Relaxed point defects in ZnRu3Si4Ir2 (R-3m)

Each is one defect in a periodic cell, named by the atoms that it adds and removes. Nearby atoms may have rearranged, and its site needn't be the most stable one. Unless it was free, the lattice is the bulk crystal's, which may come from another functional.

One interstitial H atom (HIr6Ru9Si12Zn3), relaxed in r2SCAN with the lattice free:
31
Lattice="6.0755 3.6546 0.0439 -6.0755 3.6547 0.0439 0 4.9778 8.757" pbc="T T T"
Ir -4.031 4.97 1.039
Ir 4.088 4.97 1.039
Ir 0.028 5.049 1.199
Si -2.019 6.198 1.827
Si 2.075 6.198 1.827
Si 0.028 2.49 1.864
Ru -2.01 3.763 2.731
Ru 2.067 3.763 2.731
Ru 0.028 7.465 2.803
Si -4.021 4.953 3.591
Si 0.028 4.958 3.626
Si 4.077 4.953 3.591
Ru -6.047 6.157 4.421
Ru -2.002 6.156 4.421
Ru 2.058 6.156 4.421
Si 0.028 7.355 5.216
Si -4.021 7.36 5.252
Si 4.077 7.36 5.252
Ru 0.028 4.848 6.039
Ru -2.01 8.55 6.112
Ru 2.067 8.55 6.112
Si -2.019 6.115 7.016
Si 2.075 6.115 7.016
Si 0.028 9.823 6.979
Ir 0.028 7.264 7.643
Ir -4.031 7.343 7.804
Ir 4.088 7.343 7.804
Zn -6.047 8.645 8.8
Zn -1.982 8.645 8.8
H 0.028 8.645 8.8
Zn 2.039 8.645 8.8
